Relaxed structures: TiN(001) on TiO2-ended SrTiO3(001) (cubic perovskite structure)

The metal film is strained to fit the substrate, and the learned potential PET-MAD placed it. DFT then relaxed the substrate's upper half and the film's two nearest planes, with the rest of the film rigid.

The substrate's slab alone (45 O, 15 Sr and 15 Ti atoms), relaxed in r2SCAN+rVV10:
75
Lattice="3.8971 7.7941 0 -7.7941 3.8971 0 0 0 29.4321" pbc="T T F"
O -1.949 1.949 5.5
O -5.846 5.846 5.5
O -1.949 5.846 5.5
O 1.948 5.846 5.5
O -1.949 9.743 5.5
Sr -7.793 3.898 5.688
Sr -3.896 3.898 5.688
Sr 0.001 3.898 5.688
Sr -3.896 7.795 5.688
Sr 0.001 7.795 5.688
O -3.897 1.949 7.447
Ti -1.947 1.949 7.4
O 0 1.949 7.447
O -5.844 3.897 7.447
O -1.947 3.897 7.447
Ti -5.844 5.846 7.4
O -3.897 5.846 7.447
Ti -1.947 5.846 7.4
O 0 5.846 7.447
Ti 1.95 5.846 7.4
O -5.844 7.794 7.447
O -1.947 7.794 7.447
O 1.95 7.794 7.447
O -3.897 9.743 7.447
Ti -1.947 9.743 7.4
Sr 0 0 9.417
O -1.949 1.948 9.417
Sr -3.897 3.897 9.417
Sr 0 3.897 9.417
O -5.846 5.846 9.417
O -1.949 5.846 9.417
O 1.949 5.846 9.417
Sr -3.897 7.794 9.417
Sr 0 7.794 9.417
O -1.949 9.743 9.417
Ti -1.97 1.927 11.331
Ti -5.868 5.824 11.332
Ti -1.971 5.824 11.331
Ti 1.927 5.824 11.331
O -5.831 7.805 11.35
Ti -1.97 9.72 11.331
O -3.886 1.963 11.351
O 0.011 1.963 11.351
O -5.832 3.908 11.356
O -1.934 3.908 11.352
O -3.886 5.859 11.351
O 0.011 5.859 11.354
O -1.934 7.804 11.35
O 1.963 7.805 11.352
O -3.885 9.757 11.351
O -1.933 1.962 13.314
O -5.831 5.866 13.313
O -1.939 5.859 13.314
O 1.966 5.856 13.313
O -1.933 9.749 13.314
Sr -3.918 3.878 13.423
Sr -0.018 3.879 13.421
Sr -3.916 7.776 13.421
Sr -0.018 7.774 13.419
Sr 3.88 7.775 13.421
Ti -1.996 1.901 15.151
O -3.856 1.982 15.243
O 0.042 1.986 15.246
O -5.809 3.935 15.232
O -1.911 3.937 15.243
Ti -5.894 5.801 15.151
Ti -1.998 5.798 15.151
Ti 1.9 5.8 15.15
O -3.856 5.88 15.244
O 0.04 5.881 15.236
O -5.808 7.834 15.245
O -1.91 7.833 15.246
O 1.989 7.833 15.243
Ti -1.997 9.692 15.152
O -3.856 9.778 15.243

The substrate's slab alone (45 O, 15 Sr and 15 Ti atoms), relaxed in r2SCAN+rVV10:
75
Lattice="3.8971 7.7941 0 -7.7941 3.8971 0 0 0 29.4321" pbc="T T F"
O -1.949 1.949 5.5
O -5.846 5.846 5.5
O -1.949 5.846 5.5
O 1.948 5.846 5.5
O -1.949 9.743 5.5
Sr -7.793 3.898 5.688
Sr -3.896 3.898 5.688
Sr 0.001 3.898 5.688
Sr -3.896 7.795 5.688
Sr 0.001 7.795 5.688
O -3.897 1.949 7.447
Ti -1.947 1.949 7.4
O 0 1.949 7.447
O -5.844 3.897 7.447
O -1.947 3.897 7.447
Ti -5.844 5.846 7.4
O -3.897 5.846 7.447
Ti -1.947 5.846 7.4
O 0 5.846 7.447
Ti 1.95 5.846 7.4
O -5.844 7.794 7.447
O -1.947 7.794 7.447
O 1.95 7.794 7.447
O -3.897 9.743 7.447
Ti -1.947 9.743 7.4
Sr 0 0 9.417
O -1.949 1.948 9.417
Sr -3.897 3.897 9.417
Sr 0 3.897 9.417
O -5.846 5.846 9.417
O -1.949 5.846 9.417
O 1.949 5.846 9.417
Sr -3.897 7.794 9.417
Sr 0 7.794 9.417
O -1.949 9.743 9.417
Ti -1.934 1.936 11.333
Ti -5.831 5.833 11.333
Ti -1.934 5.833 11.333
Ti 1.963 5.833 11.333
Ti -1.934 9.73 11.333
O -3.904 1.956 11.353
O -0.007 1.956 11.353
O -5.855 3.903 11.353
O -1.958 3.903 11.353
O 1.94 3.903 11.353
O -3.904 5.854 11.353
O -0.007 5.853 11.353
O -1.958 7.8 11.353
O 1.94 7.8 11.353
O -3.904 9.751 11.353
O -1.961 1.96 13.315
O -5.858 5.858 13.315
O -1.961 5.858 13.315
O 1.936 5.858 13.315
O -1.961 9.755 13.315
Sr -3.88 3.88 13.422
Sr 0.018 3.88 13.422
Sr -3.88 7.777 13.422
Sr 0.018 7.777 13.422
Sr -3.88 11.674 13.422
Ti -1.9 1.9 15.153
O -3.938 1.986 15.244
O -0.041 1.986 15.244
O -5.883 3.938 15.244
O -1.986 3.938 15.244
O 1.911 3.938 15.244
Ti -5.797 5.797 15.153
Ti -1.9 5.797 15.153
Ti 1.997 5.797 15.153
O -3.938 5.883 15.244
O -0.041 5.883 15.244
O -1.986 7.835 15.244
O 1.911 7.835 15.244
Ti -1.9 9.694 15.153
O -3.938 9.78 15.244

The strained film alone (32 N and 32 Ti atoms), relaxed in r2SCAN+rVV10:
64
Lattice="3.8971 7.7941 0 -7.7941 3.8971 0 0 0 29.4321" pbc="T T F"
N -1.568 2.12 17.559
N 1.355 3.094 17.559
N -5.465 4.068 17.559
N -2.542 5.042 17.559
N 0.381 6.017 17.559
N 3.303 6.991 17.559
N -3.517 7.965 17.559
N -0.594 8.94 17.559
Ti 0.38 1.145 17.704
Ti -3.517 3.093 17.704
Ti -0.594 4.068 17.704
Ti 2.329 5.042 17.704
Ti -4.491 6.016 17.704
Ti -1.568 6.99 17.704
Ti 1.354 7.965 17.704
Ti -2.542 9.913 17.704
N 0.38 1.145 19.654
Ti -1.568 2.119 19.694
N -3.517 3.093 19.654
Ti 1.354 3.094 19.694
Ti -5.465 4.068 19.694
N -0.594 4.068 19.654
Ti -2.543 5.042 19.694
N 2.329 5.042 19.654
N -4.491 6.016 19.654
Ti 0.38 6.016 19.694
N -1.568 6.991 19.654
Ti 3.303 6.991 19.694
Ti -3.517 7.965 19.694
N 1.355 7.965 19.654
Ti -0.594 8.939 19.694
N -2.543 9.913 19.654
Ti 0.38 1.145 21.753
N -1.569 2.119 21.753
Ti -3.518 3.093 21.753
N 1.354 3.093 21.753
N -5.466 4.067 21.753
Ti -0.595 4.067 21.753
N -2.543 5.042 21.753
Ti 2.328 5.042 21.753
Ti -4.492 6.016 21.753
N 0.379 6.016 21.753
Ti -1.569 6.99 21.753
N 3.302 6.99 21.753
N -3.518 7.965 21.753
Ti 1.354 7.965 21.753
N -0.595 8.939 21.753
Ti -2.543 9.913 21.753
N 0.38 1.145 23.866
Ti -1.569 2.119 23.866
N -3.518 3.093 23.866
Ti 1.354 3.093 23.866
Ti -5.466 4.067 23.866
N -0.595 4.067 23.866
Ti -2.543 5.042 23.866
N 2.328 5.042 23.866
N -4.492 6.016 23.866
Ti 0.379 6.016 23.866
N -1.569 6.99 23.866
Ti 3.302 6.99 23.866
Ti -3.518 7.965 23.866
N 1.354 7.965 23.866
Ti -0.595 8.939 23.866
N -2.543 9.913 23.866
